Relaxed point defects in Y3Pt4 (R-3)

Each is one defect in a periodic cell, named by the atoms that it adds and removes. Nearby atoms may have rearranged, and its site needn't be the most stable one. Unless it was free, the lattice is the bulk crystal's, which may come from another functional.

One interstitial He atom (HePt8Y6), relaxed in r2SCAN with the lattice free:
15
Lattice="-0.015 0.1037 5.7255 0.0802 -7.8332 -9.681 6.7195 3.6089 -9.4907" pbc="T T T"
Pt 6.592 -4.231 -16.297
Pt 6.658 -4.191 -13.521
Y 6.127 -1.729 -12.138
Pt 3.755 -3.792 -12.006
Y 1.912 -6.081 -11.007
Pt 6.052 -0.985 -9.325
Y 4.188 -3.538 -9.122
Y 5.162 1.478 -8.198
Pt 2.345 -5.344 -8.076
Pt 3.498 -0.87 -7.345
Pt 4.631 1.064 -5.413
He 3.854 -1.677 -4.669
Pt 1.323 -3.284 -4.195
Y 2.25 -0.428 -4.232
Y 1.049 -2.461 -1.383
